Relaxed structures from a DFT study of Cu on Si's site at the Si core of the basal 90° Shockley partial in SiC (P63mc)

They can include metastable forms and reference structures, such as a clean host or a free molecule. Learned potentials proposed many of the starting structures, and made any amorphous part.

The defect in the dipole's cell (C448CuSi447, charge +2, net moment 1 μB), relaxed in r2SCAN:
896
Lattice="19.5527 -20.1928 -1.5565 17.7566 20.1928 1.5522 0 0 12.3107" pbc="T T T"
Si 8.973 -2.384 -0.185
C 8.888 -5.5 -0.064
C 17.569 -17.964 -0.011
Si 19.366 -17.34 -0.006
C 19.449 -15.449 -0.009
Si 15.941 -14.788 -0.008
Si 21.241 -14.824 -0.01
C 15.968 -12.902 -0.01
C 21.28 -12.922 -0.013
Si 14.207 -12.265 -0.012
Si 19.511 -12.287 -0.011
Si 24.851 -12.315 -0.019
C 14.204 -10.396 -0.014
C 19.519 -10.396 -0.011
C 24.863 -10.402 -0.014
Si 12.43 -9.781 -0.016
Si 17.742 -9.763 -0.012
Si 23.082 -9.761 -0.012
Si 28.432 -9.771 -0.017
C 12.412 -7.91 -0.02
C 17.72 -7.871 -0.011
C 23.075 -7.847 -0.009
C 28.44 -7.839 -0.012
Si 8.881 -7.347 -0.037
Si 14.171 -7.277 -0.013
Si 19.489 -7.242 -0.009
Si 24.857 -7.208 -0.009
Si 30.233 -7.22 -0.015
C 14.131 -5.401 -0.009
C 19.438 -5.351 -0.007
C 24.832 -5.29 -0.004
C 30.259 -5.3 -0.016
Si 10.643 -4.883 -0.019
Si 5.405 -4.81 -0.021
Si 15.875 -4.746 -0.006
Si 21.201 -4.711 -0.008
Si 32.079 -4.702 -0.007
Si 26.621 -4.631 0.021
C 10.652 -3.053 -0.008
C 5.484 -2.924 -0.018
C 15.779 -2.854 0.002
C 21.092 -2.814 -0.01
C 32.158 -2.791 -0.008
Si 13.991 -2.252 0.004
Si 3.784 -2.237 0.012
Si 19.269 -2.2 -0.004
Si 24.664 -2.123 0.01
Si 30.376 -2.146 -0.013
C 13.792 -0.365 0.029
C 19.068 -0.313 -0.001
C 35.984 -0.303 -0.002
C 26.58 -2.681 0.071
C 4.046 -0.345 0.073
Si 5.928 0.243 0.125
Si 11.994 0.23 0.072
Si 27.207 0.558 0.425
Si 9.406 0.205 1.203
C 8.069 -3.025 1.362
Si 25.096 0.542 1.426
C 8.968 2.095 1.414
C 20.222 -17.98 1.537
Si 22.035 -17.363 1.539
C 22.115 -15.467 1.531
C 16.804 -15.43 1.529
Si 23.917 -14.854 1.523
Si 18.585 -14.805 1.529
C 13.326 -12.874 1.527
C 18.621 -12.911 1.528
C 23.951 -12.942 1.522
Si 16.858 -12.275 1.527
Si 22.177 -12.298 1.526
C 11.549 -10.401 1.523
C 16.859 -10.394 1.526
C 22.189 -10.397 1.527
C 27.538 -10.414 1.522
Si 9.772 -9.797 1.52
Si 15.085 -9.769 1.526
Si 20.407 -9.763 1.528
Si 25.759 -9.763 1.525
C 9.764 -7.936 1.509
C 15.063 -7.888 1.525
C 20.391 -7.862 1.529
C 25.76 -7.838 1.529
Si 11.529 -7.318 1.524
Si 16.824 -7.253 1.529
Si 22.166 -7.23 1.53
Si 27.547 -7.202 1.53
C 6.253 -5.453 1.516
C 11.509 -5.459 1.529
C 16.775 -5.368 1.532
C 22.12 -5.332 1.531
C 27.556 -5.277 1.538
Si 8.027 -4.873 1.456
Si 13.242 -4.783 1.53
Si 18.528 -4.726 1.533
Si 23.892 -4.683 1.53
Si 29.382 -4.673 1.535
C 2.879 -2.869 1.543
C 13.169 -2.893 1.542
C 18.42 -2.831 1.537
C 23.784 -2.783 1.529
C 29.453 -2.769 1.541
Si 6.368 -2.357 1.527
Si 11.396 -2.308 1.527
Si 16.614 -2.216 1.543
Si 21.945 -2.179 1.53
Si 33.11 -2.182 1.537
C 21.714 -0.293 1.522
C 33.338 -0.283 1.522
Si 19.907 0.329 1.536
Si 35.153 0.339 1.535
C 19.736 2.22 1.539
C 24.914 2.393 1.548
Si 5.178 2.795 1.546
Si 10.755 2.756 1.516
Si 16.16 2.822 1.546
Si 21.473 2.868 1.535
C 5.245 4.695 1.536
C 10.689 4.659 1.531
C 16.074 4.712 1.542
C 21.402 4.75 1.54
C 31.92 4.785 1.545
Si 7.055 5.304 1.509
Si 12.471 5.314 1.539
Si 17.842 5.356 1.541
Si 23.146 5.413 1.542
Si 28.425 5.476 1.544
C 7.075 7.226 1.526
C 12.445 7.225 1.541
C 17.801 7.25 1.542
C 23.12 7.287 1.541
C 28.426 7.333 1.54
Si 10.655 7.849 1.538
Si 16.014 7.869 1.542
Si 21.341 7.892 1.541
Si 26.651 7.929 1.54
C 10.657 9.769 1.541
C 16.007 9.765 1.543
C 21.328 9.767 1.54
C 26.643 9.784 1.534
Si 14.228 10.4 1.543
Si 19.556 10.398 1.542
Si 24.865 10.39 1.537
C 14.247 12.31 1.546
C 19.569 12.288 1.544
C 24.864 12.254 1.534
Si 16.037 12.929 1.547
Si 21.344 12.902 1.541
C 16.088 14.826 1.55
C 21.384 14.783 1.543
Si 27.664 -2.11 1.593
C 11.158 -0.419 1.593
C 1.329 -0.316 1.554
C 16.407 -0.33 1.562
Si 3.144 0.302 1.57
Si 14.578 0.286 1.585
Si 29.944 0.402 1.556
C 3.345 2.193 1.553
C 14.39 2.178 1.551
C 30.089 2.291 1.56
Si 31.863 2.905 1.551
Si 26.654 3.02 1.584
C 26.664 4.864 1.565
Si 17.886 15.45 1.55
C 17.991 17.348 1.557
Si 16.244 17.993 1.556
C 28.199 -0.251 1.742
C 6.74 -0.521 1.76
C 8.274 -0.525 2.472
Si 8.806 -2.355 2.906
Si 8.881 -7.334 3.044
C 8.877 -5.476 3.019
Si 10.616 -4.827 3.049
C 26.566 -2.708 3.049
Si 24.678 -2.128 3.038
C 24.387 -0.241 2.999
Si 22.556 0.362 3.043
Si 7.941 2.717 2.972
C 7.953 4.64 3.026
C 17.566 -17.963 3.072
Si 19.363 -17.339 3.074
C 19.448 -15.448 3.069
Si 15.954 -14.772 3.067
Si 21.239 -14.823 3.068
C 15.977 -12.891 3.067
C 21.279 -12.922 3.065
Si 14.211 -12.265 3.066
Si 19.51 -12.287 3.067
Si 24.853 -12.318 3.058
C 14.207 -10.397 3.065
C 19.519 -10.395 3.067
C 24.864 -10.404 3.063
Si 12.432 -9.786 3.063
Si 17.742 -9.764 3.067
Si 23.082 -9.762 3.066
Si 28.432 -9.77 3.063
C 12.418 -7.92 3.058
C 17.72 -7.872 3.068
C 23.074 -7.849 3.068
C 28.44 -7.838 3.07
Si 14.173 -7.278 3.063
Si 19.489 -7.242 3.069
Si 24.855 -7.211 3.067
Si 30.232 -7.217 3.076
C 14.134 -5.402 3.064
C 19.438 -5.351 3.071
C 24.829 -5.296 3.066
C 30.258 -5.294 3.086
Si 5.405 -4.815 3.065
Si 15.875 -4.744 3.071
Si 21.201 -4.711 3.07
Si 32.082 -4.702 3.078
Si 26.616 -4.643 3.061
C 5.49 -2.938 3.074
C 10.574 -2.933 3.057
C 15.775 -2.851 3.079
C 21.092 -2.813 3.073
C 32.17 -2.8 3.086
Si 3.778 -2.247 3.083
Si 13.982 -2.246 3.086
Si 19.272 -2.2 3.077
Si 30.403 -2.121 3.082
C 13.707 -0.364 3.141
C 3.962 -0.349 3.113
C 19.078 -0.314 3.08
C 35.984 -0.301 3.085
C 30.795 -0.242 3.059
Si 5.76 0.24 3.148
Si 0.495 0.322 3.099
Si 17.262 0.313 3.09
Si 32.556 0.369 3.079
C 6.064 2.13 3.069
C 11.666 2.12 3.087
C 17.082 2.204 3.084
C 22.359 2.247 3.078
C 32.71 2.259 3.081
C 27.535 2.387 3.116
Si 13.458 2.782 3.09
Si 18.834 2.844 3.079
Si 24.063 2.945 3.084
Si 34.488 2.877 3.081
Si 29.287 3.019 3.084
C 13.381 4.68 3.081
C 18.749 4.729 3.08
C 24.032 4.809 3.092
C 29.301 4.862 3.077
Si 9.759 5.276 3.065
Si 15.16 5.334 3.082
Si 20.504 5.376 3.079
Si 25.776 5.47 3.09
Si 31.074 5.451 3.081
C 9.758 7.205 3.075
C 15.124 7.238 3.081
C 20.467 7.262 3.08
C 25.769 7.326 3.083
Si 7.977 7.856 3.069
Si 13.334 7.857 3.082
Si 18.684 7.879 3.08
Si 23.991 7.914 3.081
Si 29.312 7.934 3.078
C 13.332 9.766 3.083
C 18.672 9.766 3.081
C 23.981 9.775 3.077
Si 11.553 10.412 3.082
Si 16.897 10.399 3.082
Si 22.208 10.396 3.079
C 11.567 12.338 3.086
C 16.915 12.299 3.085
C 22.214 12.274 3.08
Si 13.364 12.945 3.086
Si 18.697 12.919 3.084
Si 23.988 12.873 3.072
C 13.406 14.85 3.09
C 18.747 14.809 3.088
Si 20.534 15.429 3.085
Si 15.218 15.464 3.091
C 15.317 17.366 3.095
Si 18.902 17.979 3.098
Si 11.824 0.221 3.188
Si 27.853 0.579 3.365
Si 8.337 0.214 4.294
C 8.054 -3.004 4.496
Si 29.972 0.567 4.526
C 8.795 2.081 4.503
C 20.218 -17.978 4.613
Si 22.031 -17.36 4.614
C 22.113 -15.466 4.606
C 16.8 -15.431 4.608
Si 23.916 -14.852 4.598
Si 18.583 -14.806 4.609
C 13.324 -12.877 4.605
C 18.62 -12.912 4.607
C 23.95 -12.941 4.598
Si 16.858 -12.275 4.607
Si 22.176 -12.299 4.603
C 11.549 -10.403 4.602
C 16.859 -10.394 4.607
C 22.188 -10.397 4.605
C 27.537 -10.414 4.599
Si 9.773 -9.799 4.596
Si 15.085 -9.768 4.604
Si 20.408 -9.763 4.606
Si 25.758 -9.763 4.602
C 9.765 -7.939 4.582
C 15.062 -7.886 4.604
C 20.392 -7.861 4.607
C 25.758 -7.837 4.606
Si 11.528 -7.316 4.588
Si 16.824 -7.253 4.607
Si 22.168 -7.229 4.607
Si 27.542 -7.196 4.607
C 6.254 -5.459 4.597
C 11.507 -5.454 4.582
C 16.774 -5.368 4.61
C 22.127 -5.327 4.608
C 27.531 -5.258 4.613
Si 8.018 -4.864 4.556
Si 13.248 -4.794 4.604
Si 18.528 -4.726 4.611
Si 23.902 -4.68 4.605
Si 29.332 -4.62 4.608
C 2.882 -2.864 4.624
C 13.183 -2.915 4.614
C 18.42 -2.832 4.615
C 23.818 -2.765 4.603
C 29.322 -2.629 4.607
Si 11.415 -2.362 4.627
Si 6.372 -2.297 4.61
Si 16.616 -2.216 4.618
Si 21.961 -2.182 4.608
Si 33.117 -2.175 4.618
Si 27.375 -2.109 4.628
C 1.343 -0.316 4.649
C 16.42 -0.33 4.626
C 21.749 -0.294 4.603
C 26.836 -0.266 4.628
C 33.342 -0.279 4.629
Si 14.602 0.288 4.642
Si 19.915 0.331 4.616
Si 35.149 0.341 4.629
Si 25.108 0.407 4.563
C 3.359 2.188 4.638
C 14.406 2.181 4.624
C 19.735 2.219 4.621
C 24.968 2.294 4.609
C 30.15 2.41 4.613
Si 10.685 2.683 4.599
Si 5.198 2.78 4.63
Si 16.168 2.825 4.622
Si 21.47 2.869 4.615
Si 26.665 3.017 4.614
Si 31.903 2.954 4.616
C 10.656 4.618 4.611
C 5.252 4.685 4.617
C 16.078 4.713 4.62
C 21.401 4.75 4.62
C 31.942 4.819 4.618
C 26.663 4.857 4.625
Si 7.062 5.29 4.588
Si 12.454 5.293 4.616
Si 17.844 5.357 4.619
Si 23.142 5.42 4.622
Si 28.427 5.474 4.618
C 7.078 7.218 4.604
C 12.437 7.214 4.618
C 17.802 7.251 4.62
C 23.118 7.29 4.622
C 28.426 7.331 4.618
Si 10.652 7.849 4.615
Si 16.015 7.87 4.62
Si 21.34 7.893 4.62
Si 26.651 7.93 4.619
C 10.657 9.769 4.619
C 16.007 9.765 4.621
C 21.327 9.768 4.618
C 26.643 9.783 4.612
Si 14.229 10.402 4.622
Si 19.555 10.398 4.62
Si 24.866 10.392 4.614
C 14.248 12.311 4.625
C 19.568 12.288 4.623
C 24.865 12.26 4.611
Si 16.038 12.929 4.625
Si 21.343 12.901 4.62
C 16.089 14.826 4.629
C 21.383 14.781 4.622
Si 17.887 15.451 4.629
C 17.993 17.35 4.636
Si 16.245 17.993 4.636
C 6.589 -0.402 4.69
Si 3.171 0.298 4.671
C 11.027 -0.532 4.837
C 9.483 -0.553 5.513
Si 8.973 -2.384 5.97
C 19.446 -15.45 6.148
Si 15.939 -14.788 6.144
Si 21.24 -14.825 6.146
C 15.968 -12.902 6.144
C 21.279 -12.923 6.144
Si 14.208 -12.264 6.144
Si 19.51 -12.288 6.145
Si 24.851 -12.316 6.136
C 14.204 -10.396 6.143
C 19.519 -10.396 6.145
C 24.863 -10.403 6.141
Si 12.429 -9.782 6.14
Si 17.742 -9.764 6.145
Si 23.081 -9.763 6.143
Si 28.431 -9.769 6.139
C 12.412 -7.911 6.135
C 17.721 -7.871 6.146
C 23.073 -7.85 6.146
C 28.438 -7.836 6.145
Si 8.882 -7.347 6.119
Si 14.171 -7.277 6.143
Si 19.489 -7.242 6.147
Si 24.853 -7.213 6.145
Si 30.229 -7.212 6.14
C 8.888 -5.5 6.092
C 14.131 -5.402 6.147
C 19.439 -5.35 6.149
C 24.824 -5.299 6.149
C 30.249 -5.284 6.139
Si 10.643 -4.883 6.136
Si 5.405 -4.81 6.135
Si 15.875 -4.746 6.149
Si 21.202 -4.711 6.148
Si 32.071 -4.691 6.146
C 10.652 -3.053 6.147
C 5.485 -2.924 6.138
C 21.097 -2.812 6.148
C 32.14 -2.778 6.144
Si 30.355 -2.108 6.138
C 30.624 -0.206 6.13
Si 32.483 0.382 6.145
Si 27.518 0.579 6.075
C 11.693 2.121 6.143
C 27.534 2.387 6.139
Si 7.952 2.721 6.091
Si 24.086 2.932 6.134
Si 29.295 3.006 6.147
C 7.956 4.643 6.126
Si 9.759 5.279 6.145
Si 7.977 7.856 6.146
C 17.559 -17.964 6.15
Si 19.362 -17.341 6.152
Si 26.611 -4.651 6.167
C 15.778 -2.855 6.157
C 26.55 -2.722 6.197
Si 13.99 -2.252 6.159
Si 3.784 -2.237 6.168
Si 19.272 -2.201 6.153
Si 24.672 -2.156 6.166
C 13.791 -0.365 6.183
C 4.046 -0.345 6.229
C 19.077 -0.314 6.158
C 24.381 -0.256 6.151
C 35.982 -0.302 6.168
Si 11.994 0.23 6.227
Si 0.485 0.324 6.177
Si 17.251 0.312 6.169
Si 22.53 0.367 6.154
C 6.095 2.139 6.185
C 17.08 2.204 6.164
C 22.372 2.248 6.156
C 32.69 2.263 6.16
Si 13.469 2.794 6.154
Si 18.833 2.843 6.161
Si 34.479 2.874 6.162
C 13.385 4.687 6.156
C 18.748 4.728 6.159
C 24.042 4.793 6.156
C 29.297 4.851 6.158
Si 15.162 5.338 6.157
Si 20.503 5.375 6.159
Si 31.072 5.447 6.156
Si 25.785 5.457 6.163
C 9.758 7.208 6.152
C 15.125 7.24 6.158
C 20.466 7.261 6.159
C 25.772 7.316 6.159
Si 13.334 7.857 6.156
Si 18.683 7.879 6.159
Si 23.994 7.91 6.159
Si 29.312 7.932 6.157
C 13.333 9.764 6.159
C 18.672 9.765 6.16
C 23.983 9.773 6.155
Si 11.554 10.409 6.159
Si 16.897 10.399 6.161
Si 22.209 10.394 6.157
C 11.57 12.331 6.165
C 16.915 12.299 6.164
C 22.215 12.272 6.157
Si 13.366 12.945 6.166
Si 18.697 12.919 6.163
Si 23.989 12.87 6.152
C 13.409 14.85 6.171
C 18.747 14.811 6.166
Si 20.535 15.431 6.165
Si 15.219 15.465 6.169
C 15.32 17.366 6.175
Si 18.904 17.98 6.179
Si 5.928 0.243 6.28
Si 9.406 0.205 7.358
C 8.069 -3.025 7.518
Si 8.027 -4.873 7.612
C 27.943 -0.246 7.572
C 8.968 2.095 7.569
C 20.22 -17.981 7.692
Si 22.035 -17.363 7.694
C 22.114 -15.468 7.686
C 16.793 -15.434 7.685
Si 23.917 -14.854 7.678
Si 18.579 -14.808 7.685
C 13.326 -12.879 7.683
C 18.618 -12.913 7.684
C 23.95 -12.942 7.677
Si 16.854 -12.279 7.683
Si 22.176 -12.299 7.682
C 11.549 -10.405 7.679
C 16.858 -10.397 7.683
C 22.189 -10.397 7.683
C 27.538 -10.413 7.677
Si 9.772 -9.8 7.676
Si 15.084 -9.77 7.682
Si 20.407 -9.764 7.684
Si 25.758 -9.763 7.68
C 9.764 -7.939 7.665
C 15.063 -7.889 7.681
C 20.391 -7.863 7.685
C 25.759 -7.838 7.684
Si 11.529 -7.319 7.68
Si 16.824 -7.254 7.684
Si 22.166 -7.232 7.685
Si 27.544 -7.2 7.688
C 6.254 -5.454 7.671
C 11.508 -5.46 7.684
C 16.775 -5.369 7.688
C 22.121 -5.333 7.687
C 27.547 -5.272 7.695
Si 13.242 -4.783 7.685
Si 18.528 -4.727 7.688
Si 23.894 -4.689 7.689
Si 29.366 -4.659 7.689
C 2.88 -2.87 7.699
C 13.169 -2.893 7.697
C 18.419 -2.833 7.691
C 23.793 -2.784 7.693
C 29.412 -2.74 7.691
Si 6.369 -2.357 7.682
Si 11.396 -2.308 7.682
Si 16.613 -2.216 7.698
Si 21.95 -2.187 7.692
Si 33.091 -2.177 7.69
Si 27.599 -2.114 7.686
C 11.157 -0.419 7.748
C 1.332 -0.317 7.712
C 16.404 -0.33 7.715
C 21.736 -0.295 7.695
C 33.298 -0.278 7.691
Si 3.145 0.302 7.726
Si 14.576 0.286 7.739
Si 19.909 0.329 7.699
Si 35.135 0.341 7.7
Si 25.001 0.522 7.677
Si 29.823 0.454 7.677
C 3.346 2.193 7.709
C 14.389 2.178 7.706
C 19.744 2.22 7.698
C 24.966 2.333 7.691
C 30.066 2.314 7.694
Si 5.179 2.795 7.702
Si 10.754 2.756 7.671
Si 16.159 2.822 7.702
Si 21.48 2.871 7.697
Si 31.851 2.91 7.693
Si 26.703 2.981 7.721
C 5.245 4.695 7.692
C 10.689 4.659 7.686
C 16.073 4.712 7.698
C 21.406 4.749 7.698
C 26.671 4.837 7.697
C 31.916 4.787 7.696
Si 7.055 5.304 7.664
Si 12.471 5.314 7.695
Si 17.84 5.356 7.697
Si 23.152 5.404 7.7
Si 28.43 5.468 7.7
C 7.075 7.226 7.682
C 12.444 7.225 7.696
C 17.8 7.25 7.697
C 23.124 7.279 7.697
C 28.427 7.326 7.696
Si 10.654 7.849 7.693
Si 16.013 7.87 7.698
Si 21.343 7.889 7.697
Si 26.652 7.924 7.697
C 10.656 9.769 7.697
C 16.006 9.765 7.699
C 21.33 9.765 7.696
C 26.644 9.78 7.69
Si 14.228 10.401 7.7
Si 19.557 10.397 7.698
Si 24.867 10.389 7.693
C 14.248 12.31 7.704
C 19.57 12.288 7.7
C 24.865 12.254 7.689
Si 16.037 12.929 7.704
Si 21.345 12.901 7.697
C 16.088 14.826 7.708
C 21.385 14.782 7.699
Si 17.886 15.45 7.707
C 17.99 17.349 7.715
Si 16.242 17.994 7.714
C 6.741 -0.522 7.915
C 8.274 -0.525 8.627
Si 8.806 -2.355 9.061
Si 7.941 2.717 9.128
C 17.556 -17.965 9.223
Si 19.359 -17.341 9.227
C 19.444 -15.449 9.224
Si 15.942 -14.784 9.226
Si 21.237 -14.824 9.223
C 15.97 -12.901 9.223
C 21.278 -12.922 9.221
Si 14.207 -12.269 9.224
Si 19.509 -12.288 9.222
Si 24.853 -12.317 9.214
C 14.206 -10.4 9.221
C 19.518 -10.396 9.223
C 24.865 -10.404 9.219
Si 12.432 -9.787 9.218
Si 17.741 -9.765 9.222
Si 23.083 -9.762 9.221
Si 28.431 -9.769 9.218
C 12.418 -7.922 9.213
C 17.72 -7.873 9.223
C 23.076 -7.847 9.223
C 28.438 -7.836 9.226
Si 8.881 -7.335 9.199
Si 14.173 -7.279 9.218
Si 19.488 -7.243 9.224
Si 24.858 -7.209 9.223
Si 30.23 -7.215 9.228
C 8.877 -5.476 9.174
C 14.134 -5.403 9.22
C 19.437 -5.352 9.227
C 24.834 -5.29 9.225
C 30.251 -5.291 9.236
Si 5.406 -4.816 9.22
Si 10.616 -4.827 9.204
Si 15.874 -4.744 9.226
Si 21.201 -4.714 9.227
Si 32.073 -4.697 9.23
Si 26.623 -4.628 9.228
C 5.49 -2.939 9.229
C 10.574 -2.933 9.212
C 15.774 -2.851 9.234
C 21.091 -2.817 9.228
C 32.143 -2.786 9.236
C 26.586 -2.674 9.225
Si 3.779 -2.247 9.238
Si 13.981 -2.246 9.241
Si 19.269 -2.202 9.231
Si 24.696 -2.153 9.216
Si 30.357 -2.141 9.239
C 19.067 -0.316 9.23
C 24.453 -0.26 9.217
C 35.98 -0.302 9.238
C 30.614 -0.236 9.218
Si 17.256 0.312 9.242
Si 22.551 0.365 9.232
Si 32.495 0.381 9.229
C 6.064 2.13 9.224
C 11.666 2.12 9.242
C 17.082 2.204 9.237
C 22.383 2.246 9.234
C 32.672 2.259 9.238
Si 13.457 2.782 9.245
Si 18.833 2.845 9.235
Si 34.471 2.874 9.237
Si 29.262 2.998 9.234
C 7.953 4.64 9.182
C 13.38 4.681 9.236
C 18.748 4.73 9.234
C 24.048 4.787 9.241
C 29.304 4.852 9.238
Si 9.759 5.276 9.22
Si 15.159 5.335 9.237
Si 20.504 5.376 9.235
Si 25.796 5.441 9.248
Si 31.069 5.445 9.236
C 9.757 7.205 9.23
C 15.123 7.238 9.237
C 20.466 7.262 9.235
C 25.776 7.306 9.236
Si 7.976 7.857 9.225
Si 13.333 7.858 9.237
Si 18.683 7.879 9.235
Si 23.998 7.906 9.235
Si 29.312 7.928 9.236
C 13.331 9.766 9.238
C 18.672 9.766 9.236
C 23.985 9.77 9.232
Si 11.552 10.414 9.236
Si 16.898 10.399 9.238
Si 22.211 10.392 9.234
C 11.565 12.342 9.239
C 16.916 12.299 9.241
C 22.216 12.271 9.235
Si 13.362 12.949 9.241
Si 18.697 12.919 9.24
Si 23.989 12.872 9.228
C 18.747 14.809 9.243
C 13.4 14.857 9.243
Si 20.535 15.429 9.241
Si 15.213 15.468 9.245
C 15.304 17.372 9.25
C 13.706 -0.364 9.296
C 3.965 -0.35 9.268
Si 5.762 0.24 9.304
Si 11.823 0.221 9.343
Si 0.494 0.322 9.254
C 27.534 2.447 9.264
Si 24.1 2.924 9.265
Si 18.903 17.979 9.254
Cu 27.725 0.474 9.386
Si 8.338 0.214 10.45
Si 9.773 -9.8 10.75
C 9.765 -7.94 10.737
Si 11.528 -7.316 10.743
C 11.507 -5.454 10.737
Si 8.018 -4.864 10.711
C 8.055 -3.004 10.651
C 21.715 -0.299 10.749
C 8.795 2.081 10.659
Si 7.062 5.29 10.744
C 20.219 -17.979 10.764
Si 22.032 -17.36 10.768
C 22.113 -15.466 10.76
C 16.797 -15.434 10.763
Si 23.916 -14.852 10.753
Si 18.581 -14.808 10.764
C 13.322 -12.885 10.762
C 18.619 -12.913 10.762
C 23.95 -12.941 10.753
Si 16.855 -12.279 10.762
Si 22.176 -12.298 10.758
C 11.55 -10.404 10.756
C 16.858 -10.397 10.761
C 22.189 -10.396 10.76
C 27.537 -10.415 10.754
Si 15.084 -9.769 10.759
Si 20.408 -9.763 10.761
Si 25.759 -9.762 10.758
C 15.062 -7.887 10.759
C 20.393 -7.861 10.762
C 25.759 -7.836 10.762
Si 16.824 -7.254 10.762
Si 22.169 -7.229 10.763
Si 27.541 -7.193 10.765
C 6.254 -5.46 10.752
C 16.773 -5.369 10.765
C 22.127 -5.328 10.764
C 27.533 -5.253 10.775
Si 13.248 -4.794 10.759
Si 18.527 -4.727 10.766
Si 23.903 -4.68 10.765
Si 29.338 -4.633 10.771
C 2.882 -2.864 10.778
C 13.184 -2.915 10.769
C 18.417 -2.833 10.769
C 23.818 -2.774 10.761
C 29.343 -2.667 10.777
Si 11.415 -2.362 10.782
Si 6.373 -2.298 10.765
Si 16.614 -2.216 10.773
Si 21.957 -2.184 10.763
Si 33.108 -2.181 10.768
Si 27.445 -2.064 10.818
C 6.59 -0.402 10.845
C 1.346 -0.317 10.8
C 16.416 -0.33 10.78
C 33.314 -0.281 10.762
Si 3.172 0.297 10.825
Si 14.601 0.288 10.796
Si 19.901 0.329 10.763
Si 35.14 0.34 10.773
Si 25.226 0.412 10.78
Si 29.984 0.538 10.754
C 3.36 2.187 10.792
C 14.405 2.181 10.779
C 19.736 2.219 10.77
C 24.984 2.287 10.79
C 30.083 2.354 10.788
Si 10.685 2.683 10.755
Si 5.199 2.78 10.785
Si 16.167 2.825 10.776
Si 21.474 2.869 10.773
Si 31.872 2.931 10.782
Si 26.693 2.969 10.814
C 10.656 4.618 10.766
C 5.252 4.685 10.772
C 16.077 4.714 10.774
C 21.403 4.75 10.771
C 26.671 4.836 10.795
C 31.92 4.797 10.778
Si 12.453 5.293 10.772
Si 17.843 5.357 10.774
Si 23.147 5.416 10.774
Si 28.429 5.457 10.784
C 7.078 7.218 10.759
C 12.436 7.214 10.773
C 17.802 7.251 10.774
C 23.12 7.287 10.771
C 28.429 7.32 10.776
Si 10.652 7.85 10.77
Si 16.014 7.87 10.775
Si 21.341 7.892 10.773
Si 26.653 7.921 10.774
C 10.656 9.77 10.773
C 16.007 9.766 10.776
C 21.328 9.767 10.773
C 26.644 9.777 10.766
Si 14.229 10.403 10.776
Si 19.556 10.398 10.775
Si 24.868 10.389 10.769
C 14.247 12.313 10.778
C 19.569 12.287 10.778
C 24.866 12.257 10.766
Si 16.037 12.93 10.779
Si 21.344 12.9 10.775
C 16.087 14.828 10.782
C 21.384 14.78 10.777
Si 17.886 15.451 10.783
C 17.99 17.351 10.79
Si 16.24 17.994 10.789
C 11.027 -0.532 10.993
C 27.08 -0.211 11.046
C 9.484 -0.553 11.669
Si 7.952 2.721 12.247
C 24.3 -0.257 12.256
C 30.637 -0.241 12.274
Si 0.486 0.323 12.325
Si 17.248 0.312 12.322
Si 22.529 0.354 12.284
Si 32.51 0.377 12.3
C 6.095 2.139 12.341
C 11.693 2.121 12.298
C 17.078 2.204 12.317
C 22.363 2.245 12.304
C 32.684 2.256 12.314
Si 13.47 2.794 12.309
Si 18.831 2.842 12.313
Si 24.074 2.942 12.307
Si 34.478 2.873 12.317
C 7.957 4.643 12.281
C 13.386 4.687 12.311
C 18.748 4.729 12.312
C 24.035 4.805 12.306
C 29.293 4.827 12.325
Si 9.759 5.279 12.3
Si 15.163 5.338 12.312
Si 20.504 5.376 12.312
Si 31.062 5.435 12.32
Si 25.784 5.454 12.324
C 9.758 7.208 12.307
C 15.126 7.239 12.313
C 20.467 7.262 12.312
C 25.772 7.316 12.314
Si 7.977 7.856 12.302
Si 13.335 7.857 12.311
Si 18.684 7.879 12.313
Si 23.994 7.909 12.311
Si 29.312 7.931 12.312
C 13.333 9.764 12.313
C 18.672 9.766 12.314
C 23.983 9.772 12.309
Si 11.554 10.408 12.313
Si 16.897 10.399 12.315
Si 22.209 10.394 12.312
C 11.571 12.33 12.316
C 16.915 12.299 12.318
C 22.215 12.272 12.313
Si 13.365 12.945 12.318
Si 18.697 12.919 12.317
Si 23.989 12.87 12.307
C 18.747 14.811 12.32
C 13.408 14.851 12.321
Si 20.535 15.431 12.319
Si 15.217 15.465 12.322
C 15.314 17.368 12.326
Si 18.904 17.98 12.332
C 27.512 2.372 12.39
Si 29.252 2.966 12.354
